Relaxed structures from a DFT study of an O vacancy holding one H in amorphous In-Ga oxide (In:Ga = 2:1)

They can include metastable forms and reference structures, such as a clean host or a free molecule. Learned potentials proposed many of the starting structures, and made any amorphous part.

A periodic cell (Ga24HIn48O107, charge -1), relaxed in HSE06:
180
Lattice="13.109 0 0 0 13.109 0 0 0 13.109" pbc="T T T"
O 5.711 6.678 0.031
O 6.391 0.975 0.132
In 10.49 1.129 0.145
In 3.818 10.186 0.231
O 1.681 9.902 0.252
In 0.346 11.475 0.451
O 8.94 12.705 0.5
In 4.38 0.886 0.594
O 1.067 5.014 0.591
O 8.83 2.244 0.799
O 4.226 3.02 0.794
O 7.086 4.25 0.833
Ga 10.675 9.257 0.883
O 3.62 12.117 0.946
O 0.996 2.17 1.01
O 11.44 7.546 0.95
In 7.168 9.999 1.05
O 10.809 4.691 1.062
In 0.636 7.178 1.437
In 12.72 3.828 1.498
O 5.154 9.423 1.702
O 9.243 10.137 1.747
O 11.973 10.375 1.652
In 8.991 4.059 1.84
In 2.709 4.495 1.766
In 7.549 0.581 1.874
Ga 5.741 3.72 2.007
O 2.738 6.818 2.041
In 4.998 7.181 1.959
O 6.521 11.794 2.032
O 8.78 6.177 2.1
In 10.34 11.934 2.14
O 11.319 0.664 2.194
O 1.01 12.421 2.174
O 4.525 4.986 2.538
Ga 10.783 6.496 2.476
O 12.652 5.793 2.616
Ga 2.784 12.433 2.572
In 0.268 1.206 2.685
O 3.711 0.909 2.798
O 6.325 2.185 2.962
O 0.796 8.528 3.005
O 1.562 3.605 3.222
H 8.066 8.414 3.16
O 12.065 2.928 3.31
Ga 7.319 6.781 3.349
O 10.656 8.284 3.303
O 8.905 0.089 3.436
O 9.187 3.178 3.622
In 5.512 10.877 3.633
O 6.624 4.889 3.726
Ga 9.238 9.604 3.691
In 12.44 9.784 3.691
O 3.377 11.148 3.739
In 10.424 1.617 3.974
In 2.251 7.407 3.989
O 10.664 10.935 4.041
O 10.688 5.754 4.261
O 7.617 10.536 4.262
O 1.069 1.008 4.547
In 4.887 1.312 4.495
In 12.558 4.684 4.468
Ga 4.855 5.219 4.547
In 7.502 3.277 4.689
O 4.168 6.959 4.674
Ga 2.143 2.663 4.755
O 0.55 11.291 4.824
O 3.824 3.716 4.864
O 5.818 12.596 4.985
O 7.505 7.094 5.208
Ga 2.279 10.768 5.198
O 1.06 6.242 5.267
In 10.471 7.469 5.337
In 7.994 12.406 5.258
O 2.374 8.931 5.516
O 5.24 9.737 5.527
O 11.541 0.908 5.591
O 12.14 8.79 5.65
O 9.371 9.218 5.642
Ga 0.049 12.907 5.736
O 0.888 3.577 5.846
O 8.806 1.429 5.876
O 3.33 1.616 5.932
O 6.113 2.337 5.912
In 7.304 9.192 5.986
O 11.414 3.908 6.176
O 8.046 4.417 6.384
O 5.365 5.277 6.388
In 4.346 8.073 6.479
In 10.963 10.442 6.512
Ga 7.013 6.008 6.736
In 0.765 8.077 6.656
O 2.965 11.628 6.675
O 9.535 11.961 6.702
Ga 1.266 5.097 6.837
Ga 10.143 0.557 6.984
In 4.346 3.39 7.002
O 7.128 11.163 7.011
In 5.093 11.543 6.96
In 12.568 2.489 7.081
O 9.698 6.825 7.128
O 12.258 11.95 7.141
In 9.921 4.724 7.222
O 0.787 0.83 7.254
O 6.374 7.877 7.412
In 7.565 2.363 7.492
O 2.887 4.902 7.644
O 0.133 6.363 7.612
In 2.849 0.49 7.677
O 0.739 9.728 7.846
O 2.99 7.72 7.993
O 4.899 0.259 8.071
O 11.21 1.342 8.31
O 10.748 9.346 8.317
O 8.56 0.64 8.394
O 5.886 3.124 8.543
O 0.359 3.834 8.529
O 4.515 10.193 8.54
O 8.968 3.432 8.675
O 7.15 5.816 8.735
Ga 10.288 7.581 8.741
O 3.123 2.331 8.755
In 2.5 10.232 8.781
In 8.036 11.73 8.802
In 12.93 12.967 8.925
Ga 3.056 6.168 8.982
O 10.656 5.537 9.076
Ga 6.974 7.777 9.215
O 2.093 12.312 9.349
Ga 1.56 2.842 9.523
In 12.722 5.636 9.471
In 12.529 9.582 9.452
O 7.454 9.739 9.484
Ga 6.02 4.578 9.778
In 5.415 1.175 9.912
In 9.609 1.836 9.876
O 8.801 7.577 9.914
O 11.855 7.647 9.966
O 0.455 1.473 10.105
O 4.503 5.665 10.055
O 1.605 6.054 10.146
O 12.128 11.49 10.124
O 6.387 12.325 10.115
In 8.922 5.217 10.174
O 1.309 9.51 10.395
In 5.54 10.294 10.401
O 5.738 8.07 10.562
O 9.156 11.47 10.754
O 7.686 1.42 10.874
O 5.508 3.053 11.04
Ga 2.733 12.53 11.124
O 10.653 0.713 11.191
O 1.78 3.446 11.321
O 9.569 3.451 11.346
O 7.19 4.951 11.268
In 8.619 9.398 11.269
Ga 10.852 11.986 11.32
O 3.802 11.021 11.381
O 3.855 0.893 11.508
O 12.347 5.245 11.549
Ga 4.633 6.902 11.665
In 3.783 3.58 11.895
Ga 1.432 5.504 11.931
Ga 1.772 8.724 11.924
In 7.547 12.654 11.921
In 11.436 7.241 11.972
O 9.697 5.992 12.086
O 10.651 9.303 12.115
In 0.548 1.703 12.161
O 3.542 8.334 12.192
O 6.828 10.666 12.218
O 1.278 12.821 12.211
In 7.415 2.913 12.275
Ga 10.885 4.3 12.307
O 3.304 5.527 12.41
O 0.659 7.343 12.451
O 11.87 2.699 12.83
O 11.571 12.238 13.003
In 7.761 6.37 13.073
O 8.127 8.416 13.063

A periodic cell (Ga24HIn48O107, charge +1), relaxed in r2SCAN:
180
Lattice="13.109 0 0 0 13.109 0 0 0 13.109" pbc="T T T"
O 8.274 8.481 0.003
O 6.485 0.944 0.056
In 10.502 1.19 0.168
O 1.646 9.79 0.236
In 3.752 10.093 0.239
In 4.52 0.628 0.527
In 0.369 11.421 0.487
O 8.987 12.705 0.503
O 4.324 2.769 0.686
O 8.804 2.262 0.795
O 7.03 4.287 0.815
O 1.297 4.869 0.76
Ga 10.593 9.239 0.92
In 4.055 6.359 0.968
O 11.42 7.555 1.023
In 7.263 10.133 1.028
O 1.087 2.081 1.071
O 10.791 4.718 1.078
O 3.595 11.991 1.057
In 12.703 3.894 1.541
In 0.565 7.243 1.515
O 11.949 10.342 1.681
In 2.631 3.419 1.787
In 8.966 4.069 1.827
O 5.25 9.484 1.755
O 9.233 10.206 1.832
In 7.581 0.62 1.868
O 2.655 7.381 1.945
Ga 5.699 3.729 1.982
H 5.355 8.548 2.026
O 6.429 11.891 1.975
O 8.744 6.193 2.083
In 10.434 11.988 2.081
O 11.292 0.758 2.237
O 0.928 12.425 2.236
O 4.2 4.795 2.362
Ga 10.723 6.49 2.496
O 12.639 5.794 2.636
Ga 2.703 12.485 2.629
O 3.621 0.993 2.777
In 0.207 1.246 2.828
O 6.291 2.222 2.952
O 0.661 8.505 3.162
O 11.987 2.983 3.345
Ga 7.215 6.804 3.279
O 10.347 8.306 3.31
O 8.89 0.077 3.443
O 1.44 3.313 3.392
O 9.102 3.212 3.629
O 6.417 4.976 3.577
In 5.48 10.955 3.632
Ga 9.338 9.842 3.782
In 12.44 9.885 3.762
O 3.344 11.199 3.78
In 2.296 7.505 3.981
In 10.358 1.66 4.064
O 7.6 10.474 4.141
O 10.725 11.093 4.08
O 10.659 5.77 4.268
In 4.868 1.361 4.48
In 12.534 4.716 4.523
Ga 4.74 5.248 4.547
O 1.105 0.886 4.647
In 7.391 3.415 4.639
O 4.183 6.996 4.652
O 3.821 3.686 4.85
Ga 2.103 2.544 4.947
O 0.537 11.261 4.928
O 5.816 12.642 4.952
O 7.7 7.121 5.103
O 1.093 6.243 5.234
In 10.183 7.471 5.309
Ga 2.285 10.787 5.254
In 8.001 12.457 5.268
O 5.217 9.774 5.503
O 11.573 0.914 5.638
O 12.002 8.763 5.64
O 2.379 8.944 5.578
O 9.344 9.361 5.698
Ga 0.055 12.892 5.828
O 8.877 1.406 5.864
O 6.136 2.355 5.897
O 0.898 3.579 5.949
In 7.274 9.253 5.949
O 3.368 1.615 6.027
O 11.399 3.885 6.176
O 8.077 4.457 6.333
O 5.426 5.297 6.327
In 4.341 8.102 6.499
In 0.65 8.094 6.582
In 11.003 10.416 6.633
Ga 7.069 6.052 6.713
O 2.959 11.636 6.735
Ga 1.338 5.152 6.809
O 9.557 11.944 6.811
O 7.134 11.233 6.921
In 5.096 11.6 6.947
Ga 10.195 0.551 7.024
In 4.392 3.41 7.025
In 12.569 2.511 7.162
In 9.948 4.77 7.231
O 9.608 6.87 7.194
O 12.259 11.96 7.231
O 0.813 0.847 7.332
O 6.423 7.88 7.335
In 7.635 2.403 7.445
O 2.948 4.956 7.637
O 0.213 6.372 7.644
In 2.865 0.496 7.786
O 0.711 9.712 7.844
O 4.937 0.306 8.067
O 3.05 7.796 8.093
O 8.595 0.695 8.383
O 11.243 1.337 8.374
O 10.77 9.358 8.435
O 5.95 3.169 8.511
O 4.588 10.211 8.512
O 0.342 3.825 8.625
O 9.008 3.483 8.678
O 7.209 5.862 8.707
In 2.549 10.126 8.72
In 8.178 11.732 8.701
Ga 10.348 7.576 8.786
O 3.152 2.375 8.855
Ga 3.048 6.198 9.01
In 12.973 12.935 8.989
O 10.723 5.579 9.08
Ga 7.107 7.839 9.126
O 7.579 9.776 9.38
O 2.132 12.239 9.378
In 12.794 5.65 9.523
In 12.594 9.573 9.531
Ga 1.544 2.827 9.576
Ga 6.084 4.614 9.749
In 5.562 1.192 9.873
In 9.672 1.863 9.876
O 4.595 5.764 9.979
O 8.856 7.588 9.959
O 11.933 7.635 10.024
O 6.504 12.341 10.048
O 0.501 1.418 10.166
In 8.972 5.24 10.18
O 1.673 6.012 10.247
In 5.636 10.388 10.345
O 12.25 11.472 10.262
O 1.416 9.407 10.391
O 5.877 8.201 10.472
O 9.25 11.5 10.739
O 7.732 1.468 10.83
O 5.577 3.081 10.99
Ga 2.776 12.479 11.123
O 10.715 0.736 11.225
In 8.707 9.429 11.238
O 7.222 5.012 11.262
O 1.746 3.393 11.404
O 9.611 3.457 11.37
Ga 4.845 7.006 11.41
O 3.894 10.999 11.441
Ga 10.921 12.001 11.383
O 3.917 0.862 11.489
O 12.426 5.201 11.622
In 3.781 3.339 11.811
Ga 1.78 8.575 11.917
In 7.67 12.679 11.857
Ga 1.435 5.346 12.038
In 11.494 7.253 12.025
O 9.758 6.009 12.092
O 10.732 9.345 12.148
In 0.534 1.607 12.217
O 6.925 10.68 12.168
In 7.424 2.952 12.255
Ga 10.918 4.314 12.329
O 3.406 5.379 12.349
O 3.573 8.163 12.253
O 1.369 12.766 12.28
O 0.675 7.228 12.523
O 11.938 2.719 12.913
O 5.762 6.791 13.022
In 7.828 6.435 13.105
O 11.63 12.302 13.078

A periodic cell (Ga24HIn48O107, charge +1), relaxed in HSE06:
180
Lattice="13.109 0 0 0 13.109 0 0 0 13.109" pbc="T T T"
O 6.494 1.112 0.047
O 3.212 1.985 0.004
In 4.087 10.182 0.041
In 10.711 1.16 0.146
In 7.854 6.715 0.365
O 1.891 9.934 0.355
In 0.441 11.415 0.453
O 8.653 12.312 0.508
O 8.92 2.059 0.744
O 1.186 5.023 0.712
O 11.118 4.108 0.787
O 7.261 4.247 0.882
In 7.327 10.535 0.914
O 3.749 12.046 0.913
In 4.07 6.229 1.009
Ga 10.791 9.236 0.984
O 0.777 2.083 1.167
O 11.468 7.503 1.152
O 4.341 4.141 1.421
In 9.259 3.966 1.636
In 0.642 7.005 1.658
O 12.057 10.403 1.696
In 12.947 3.899 1.786
O 5.41 9.558 1.832
In 7.553 0.666 1.861
In 2.782 2.762 1.871
O 9.321 10.044 1.874
H 5.601 8.623 1.999
Ga 5.979 3.826 2.126
O 9.033 6.048 2.12
In 10.338 11.928 2.09
O 6.417 12.032 2.111
O 1.075 12.48 2.126
O 11.24 0.666 2.203
O 2.723 7 2.194
Ga 2.867 12.506 2.447
Ga 10.74 6.598 2.739
O 12.49 5.715 2.842
In 0.09 1.066 2.858
O 3.559 1.08 2.927
O 6.332 2.231 3.008
O 0.758 8.514 3.116
O 1.522 3.449 3.275
Ga 7.096 6.849 3.337
O 8.9 0.051 3.416
O 11.93 2.863 3.42
O 9.086 3.22 3.529
O 10.549 8.326 3.492
O 6.156 4.998 3.646
In 5.536 10.938 3.631
O 3.407 11.227 3.639
Ga 9.428 9.809 3.841
In 12.557 9.926 3.769
In 2.497 7.82 4.045
In 10.266 1.614 4.092
O 10.789 11.087 4.064
O 7.703 10.472 4.167
O 10.585 5.835 4.539
In 4.898 1.315 4.558
In 7.428 3.48 4.632
O 0.978 1.069 4.671
In 12.165 4.515 4.665
O 4.351 7.255 4.812
O 0.581 11.421 4.83
Ga 2.003 2.726 4.916
Ga 4.648 5.466 4.884
O 3.548 4.056 4.988
O 5.898 12.666 4.964
O 7.483 7.158 5.129
Ga 2.344 11.009 5.156
In 8.037 12.415 5.267
O 1.435 6.618 5.369
In 10.525 7.596 5.537
O 5.307 9.882 5.479
O 2.465 9.221 5.647
O 11.472 0.877 5.674
O 12.183 8.916 5.72
O 9.415 9.35 5.753
Ga 0.024 12.982 5.835
O 8.792 1.369 5.852
O 3.326 1.794 5.929
O 6.081 2.489 5.863
O 0.713 3.772 5.882
In 7.322 9.243 5.946
O 11.137 3.68 6.298
O 8.002 4.541 6.304
O 3.127 12.006 6.425
O 5.35 5.329 6.567
Ga 1.378 5.323 6.657
In 0.82 8.184 6.699
In 4.356 8.436 6.696
In 11.065 10.469 6.714
Ga 7.002 6.119 6.764
O 7.175 11.216 6.934
In 5.141 11.66 6.9
O 9.596 11.938 6.869
Ga 10.143 0.58 7.08
In 4.287 3.457 7.074
O 9.618 6.904 7.225
O 12.375 11.955 7.226
O 0.785 0.951 7.307
In 12.519 2.546 7.275
In 9.813 4.805 7.315
In 7.562 2.38 7.426
O 6.411 7.962 7.374
O 0.041 6.357 7.497
In 2.871 0.556 7.688
O 2.793 4.955 7.73
O 4.977 0.356 7.978
O 0.748 9.669 8.053
O 2.986 7.816 8.154
O 4.536 10.144 8.321
O 8.582 0.676 8.378
O 11.234 1.283 8.478
O 5.903 3.146 8.535
O 10.778 9.34 8.466
O 8.906 3.447 8.627
O 3.14 2.42 8.692
O 7.175 5.912 8.708
In 8.207 11.664 8.698
O 0.203 3.761 8.763
Ga 10.342 7.553 8.827
In 2.57 9.938 9.041
In 13.067 12.918 8.977
O 10.655 5.563 9.135
Ga 3.026 6.201 9.057
O 2.05 12.116 9.123
Ga 7.035 7.83 9.164
In 12.774 5.698 9.425
O 7.523 9.732 9.448
Ga 1.59 2.869 9.543
Ga 6.086 4.615 9.689
In 12.542 9.545 9.658
In 5.575 1.23 9.771
In 9.619 1.915 9.856
O 8.826 7.56 9.947
O 4.573 5.73 10.003
O 6.635 12.316 10.043
O 0.895 1.275 10.15
O 11.845 7.604 10.107
O 1.589 6.145 10.217
O 12.141 11.521 10.212
In 5.628 10.416 10.295
In 9.025 5.322 10.425
O 5.751 8.193 10.451
O 1.261 9.382 10.621
O 7.587 1.62 10.71
O 9.203 11.264 10.775
Ga 2.672 12.318 10.849
O 4.074 0.398 11.003
O 3.622 10.696 10.992
O 5.38 3.019 11.092
O 7.203 4.815 11.153
In 8.839 9.251 11.204
O 9.799 3.507 11.277
O 1.761 3.56 11.305
O 9.98 0.509 11.363
Ga 10.827 11.939 11.375
O 12.447 5.238 11.544
Ga 4.811 6.999 11.475
In 7.846 12.861 11.722
In 3.741 3.658 11.97
Ga 1.331 5.484 12.003
Ga 11.388 3.845 12.09
In 1.044 1.599 12.233
O 12.136 2.186 12.186
In 7.287 2.981 12.24
In 11.479 7.125 12.152
Ga 1.821 8.653 12.153
O 10.769 9.227 12.229
O 1.458 12.65 12.189
O 3.313 5.637 12.288
O 9.543 6.245 12.28
O 3.636 8.204 12.392
O 5.999 10.938 12.404
O 0.649 7.319 12.652
In 4.615 0.412 12.983
O 5.785 6.601 13.045
O 7.932 8.769 12.988
O 11.581 12.249 13.033

A periodic cell (Ga24HIn48O107, charge +1), relaxed in r2SCAN:
180
Lattice="13.109 0 0 0 13.109 0 0 0 13.109" pbc="T T T"
O 8.211 8.431 0.041
O 6.362 0.94 0.142
In 10.463 1.2 0.118
O 5.711 6.741 0.109
O 1.644 9.815 0.229
In 3.764 10.135 0.232
In 0.344 11.414 0.411
O 8.936 12.719 0.504
In 4.339 0.814 0.602
O 1 5.052 0.582
O 8.779 2.224 0.821
O 4.226 2.963 0.792
O 7.047 4.24 0.848
Ga 10.594 9.185 0.883
O 1.028 2.14 0.997
O 11.424 7.509 0.96
O 3.562 12.052 0.997
O 10.806 4.712 1.124
In 7.145 10.011 1.078
In 0.593 7.216 1.399
In 12.748 3.829 1.549
O 11.963 10.289 1.608
In 2.731 4.566 1.663
O 5.098 9.39 1.74
O 9.232 10.192 1.749
In 8.966 4.033 1.834
In 7.535 0.561 1.899
Ga 5.674 3.632 1.94
O 2.717 6.839 1.981
In 4.926 7.197 2.016
In 10.448 11.95 1.962
O 8.739 6.156 2.094
O 6.508 11.782 2.106
O 11.284 0.731 2.179
O 0.92 12.346 2.198
Ga 10.774 6.423 2.447
O 4.565 4.988 2.523
Ga 2.698 12.411 2.606
In 0.263 1.192 2.669
O 12.67 5.822 2.658
O 3.676 0.866 2.81
O 6.299 2.176 2.988
O 0.782 8.55 2.994
O 1.64 3.613 3.167
O 10.385 8.249 3.24
O 12.104 2.938 3.362
Ga 7.324 6.563 3.362
O 8.842 0.07 3.521
H 7.106 8.731 3.475
O 9.199 3.189 3.635
Ga 9.39 9.77 3.636
In 5.369 10.822 3.584
O 7.393 9.659 3.654
In 12.499 9.873 3.665
O 6.617 4.877 3.831
O 3.292 11.107 3.761
In 10.444 1.624 3.979
In 2.217 7.394 3.95
O 10.738 11.06 3.958
O 10.639 5.757 4.25
O 4.244 7.053 4.392
O 1.083 0.99 4.53
In 4.879 1.262 4.49
In 12.531 4.737 4.509
Ga 4.84 5.256 4.532
Ga 2.141 2.682 4.719
In 7.515 3.223 4.712
O 0.541 11.279 4.878
O 5.85 12.521 4.942
O 3.798 3.825 4.979
O 7.771 7.136 5.122
O 1.064 6.238 5.264
In 10.166 7.479 5.268
Ga 2.254 10.7 5.251
In 7.96 12.688 5.4
O 11.984 8.789 5.545
O 2.362 8.861 5.527
O 9.289 9.462 5.537
O 5.271 9.693 5.527
O 11.559 0.946 5.616
Ga 0.066 12.934 5.748
O 0.904 3.589 5.836
O 8.82 1.535 5.928
O 3.319 1.613 5.897
O 6.098 2.306 5.927
In 7.305 9.236 6.038
O 11.404 3.934 6.193
O 7.999 4.445 6.402
O 5.324 5.686 6.354
In 4.419 7.866 6.42
In 0.612 8.071 6.535
In 10.986 10.481 6.513
O 2.971 11.581 6.694
O 9.567 12.031 6.669
Ga 7.099 6.084 6.757
Ga 1.282 5.098 6.863
O 7.173 11.23 6.926
Ga 10.198 0.6 7.026
In 4.28 3.375 7.036
In 5.098 11.515 6.97
In 12.587 2.514 7.082
In 9.903 4.749 7.232
O 9.564 6.882 7.152
O 12.26 11.987 7.168
O 0.808 0.847 7.255
O 6.509 7.902 7.415
In 7.535 2.412 7.557
O 0.133 6.375 7.601
In 2.856 0.465 7.668
O 2.922 4.968 7.663
O 0.71 9.705 7.763
O 4.934 0.29 8.018
O 3.126 7.794 8.055
O 10.716 9.375 8.295
O 8.565 0.656 8.392
O 11.235 1.391 8.351
O 5.84 3.236 8.504
O 0.402 3.87 8.509
O 4.575 10.226 8.566
O 8.959 3.465 8.717
Ga 10.276 7.607 8.747
In 2.538 10.108 8.681
O 3.139 2.329 8.751
O 7.157 5.84 8.77
In 8.056 11.745 8.815
Ga 3.076 6.23 9.019
In 12.979 12.955 8.954
O 10.647 5.58 9.057
Ga 7.017 7.793 9.249
O 2.1 12.272 9.318
In 12.539 9.6 9.416
Ga 1.57 2.856 9.52
In 12.728 5.663 9.464
O 7.472 9.769 9.467
Ga 6.015 4.624 9.799
In 5.386 1.151 9.914
In 9.64 1.853 9.898
O 11.86 7.674 9.937
O 8.822 7.6 9.967
O 0.48 1.482 10.101
O 4.488 5.677 10.131
O 6.378 12.33 10.117
In 8.928 5.229 10.202
O 1.62 6.101 10.165
O 12.149 11.485 10.161
O 1.337 9.504 10.333
In 5.542 10.287 10.435
O 5.804 8.066 10.621
O 9.16 11.502 10.772
O 7.718 1.42 10.88
O 5.532 3.038 11.011
Ga 2.707 12.498 11.096
O 10.736 0.729 11.193
O 1.757 3.469 11.313
O 7.176 4.989 11.31
In 8.628 9.417 11.293
Ga 10.862 11.989 11.339
O 9.568 3.452 11.4
O 3.812 11.031 11.419
O 3.804 0.907 11.507
O 12.347 5.239 11.524
Ga 4.657 6.884 11.706
In 3.774 3.501 11.873
Ga 1.42 5.464 11.922
Ga 1.758 8.679 11.853
In 7.538 12.662 11.93
In 11.463 7.264 11.95
O 9.719 6.001 12.108
O 10.662 9.323 12.115
In 0.524 1.687 12.159
O 3.528 8.295 12.157
O 6.842 10.648 12.23
O 1.252 12.782 12.19
In 7.399 2.918 12.275
Ga 10.895 4.338 12.34
O 0.618 7.34 12.405
O 3.303 5.441 12.509
O 11.877 2.744 12.867
O 11.552 12.244 13.05
In 7.76 6.384 13.082

A periodic cell (Ga24HIn48O107, charge +1), relaxed in HSE06:
180
Lattice="13.109 0 0 0 13.109 0 0 0 13.109" pbc="T T T"
O 8.14 8.425 0.019
In 10.466 1.198 0.116
O 5.701 6.707 0.107
O 6.369 0.923 0.162
O 1.649 9.847 0.217
In 3.762 10.135 0.238
In 0.357 11.44 0.416
O 8.947 12.728 0.525
In 4.35 0.806 0.583
O 1.015 5.021 0.581
O 8.789 2.228 0.796
O 4.219 2.947 0.773
O 7.04 4.213 0.845
Ga 10.631 9.181 0.899
O 0.984 2.139 0.989
O 11.427 7.493 0.964
O 3.581 12.055 0.989
O 10.787 4.695 1.106
In 7.138 10.006 1.08
In 0.59 7.174 1.413
In 12.726 3.819 1.521
O 11.985 10.297 1.607
In 2.724 4.556 1.694
O 5.095 9.386 1.731
O 9.242 10.177 1.726
In 8.956 4.017 1.828
In 7.538 0.553 1.91
Ga 5.662 3.607 1.93
In 10.461 11.937 1.935
O 2.71 6.813 2.004
In 4.939 7.183 2.018
O 8.726 6.132 2.091
O 6.527 11.765 2.127
O 11.293 0.715 2.172
O 0.951 12.374 2.186
Ga 10.762 6.411 2.442
O 4.56 4.953 2.535
O 12.659 5.779 2.64
Ga 2.726 12.41 2.598
In 0.275 1.205 2.674
O 3.714 0.85 2.81
O 6.302 2.173 2.989
O 0.753 8.52 2.991
O 1.669 3.558 3.168
O 10.364 8.238 3.229
O 12.099 2.94 3.341
Ga 7.313 6.548 3.364
O 8.826 0.103 3.538
H 7.115 8.737 3.514
O 9.187 3.17 3.624
Ga 9.394 9.77 3.62
In 5.382 10.819 3.595
O 7.402 9.662 3.653
In 12.513 9.886 3.665
O 3.311 11.105 3.757
O 6.606 4.877 3.862
O 10.739 11.055 3.914
In 10.445 1.614 3.951
In 2.206 7.4 3.957
O 10.652 5.773 4.244
O 4.214 7.051 4.398
O 1.065 0.999 4.536
In 4.897 1.249 4.492
In 12.511 4.724 4.503
Ga 4.835 5.264 4.55
Ga 2.141 2.68 4.741
In 7.52 3.235 4.721
O 0.553 11.29 4.863
O 3.78 3.862 5.042
O 5.864 12.517 4.953
O 7.788 7.154 5.106
Ga 2.262 10.707 5.246
O 1.036 6.246 5.254
In 10.15 7.486 5.254
In 7.954 12.717 5.41
O 11.973 8.813 5.532
O 2.333 8.869 5.518
O 9.291 9.473 5.527
O 5.293 9.688 5.541
O 11.547 0.967 5.604
Ga 0.052 12.944 5.739
O 0.895 3.599 5.839
O 3.33 1.605 5.882
O 6.105 2.305 5.917
O 8.8 1.552 5.954
In 7.322 9.268 6.054
O 11.415 3.958 6.214
O 5.346 5.767 6.347
O 8.008 4.465 6.402
In 4.449 7.85 6.415
In 0.584 8.085 6.515
In 10.971 10.489 6.518
O 9.576 12.053 6.611
O 2.995 11.592 6.675
Ga 1.289 5.116 6.845
Ga 7.122 6.111 6.753
Ga 10.191 0.614 7.011
O 7.177 11.251 6.957
In 5.102 11.515 6.992
In 12.584 2.524 7.089
In 4.251 3.35 7.056
O 9.6 6.878 7.141
O 12.261 11.986 7.149
In 9.902 4.75 7.241
O 0.799 0.849 7.251
O 6.564 7.928 7.423
In 7.524 2.423 7.56
O 0.182 6.4 7.622
In 2.846 0.451 7.657
O 2.918 4.973 7.665
O 0.729 9.683 7.778
O 4.916 0.288 8.044
O 3.186 7.801 8.062
O 11.227 1.392 8.337
O 10.75 9.361 8.277
O 8.554 0.649 8.399
O 5.833 3.268 8.478
O 0.385 3.871 8.521
O 4.566 10.262 8.596
O 3.106 2.32 8.718
O 8.956 3.459 8.707
Ga 10.28 7.609 8.747
In 2.544 10.078 8.697
O 7.168 5.854 8.777
In 8.017 11.768 8.859
In 12.982 12.951 8.938
Ga 3.076 6.235 9.016
O 10.643 5.588 9.061
Ga 7.025 7.808 9.259
O 2.092 12.259 9.311
In 12.551 9.592 9.415
Ga 1.557 2.853 9.517
In 12.73 5.673 9.463
O 7.467 9.79 9.502
Ga 6.013 4.634 9.783
In 5.358 1.123 9.94
In 9.63 1.851 9.891
O 11.857 7.678 9.95
O 8.827 7.622 9.959
O 0.474 1.474 10.098
O 4.493 5.686 10.132
O 12.136 11.483 10.131
In 8.923 5.235 10.199
O 1.621 6.089 10.168
O 6.37 12.341 10.15
O 1.338 9.481 10.339
In 5.543 10.291 10.456
O 5.799 8.078 10.619
O 9.161 11.497 10.789
O 7.733 1.411 10.905
O 5.515 3.016 10.991
Ga 2.701 12.475 11.09
O 10.712 0.732 11.194
O 1.784 3.452 11.307
O 7.174 4.96 11.297
In 8.622 9.42 11.312
Ga 10.866 12.001 11.321
O 9.569 3.463 11.369
O 3.808 11.013 11.425
O 3.814 0.863 11.501
O 12.33 5.253 11.522
Ga 4.658 6.897 11.706
In 3.791 3.537 11.876
Ga 1.435 5.474 11.93
Ga 1.755 8.68 11.873
In 11.446 7.252 11.954
In 7.549 12.666 11.953
In 0.532 1.694 12.149
O 9.694 6.002 12.106
O 10.64 9.284 12.138
O 3.524 8.296 12.172
O 6.846 10.672 12.247
O 1.252 12.792 12.183
In 7.405 2.921 12.262
Ga 10.884 4.332 12.324
O 0.628 7.333 12.431
O 3.302 5.451 12.501
O 11.869 2.737 12.841
O 11.558 12.232 13.032
In 7.748 6.381 13.087
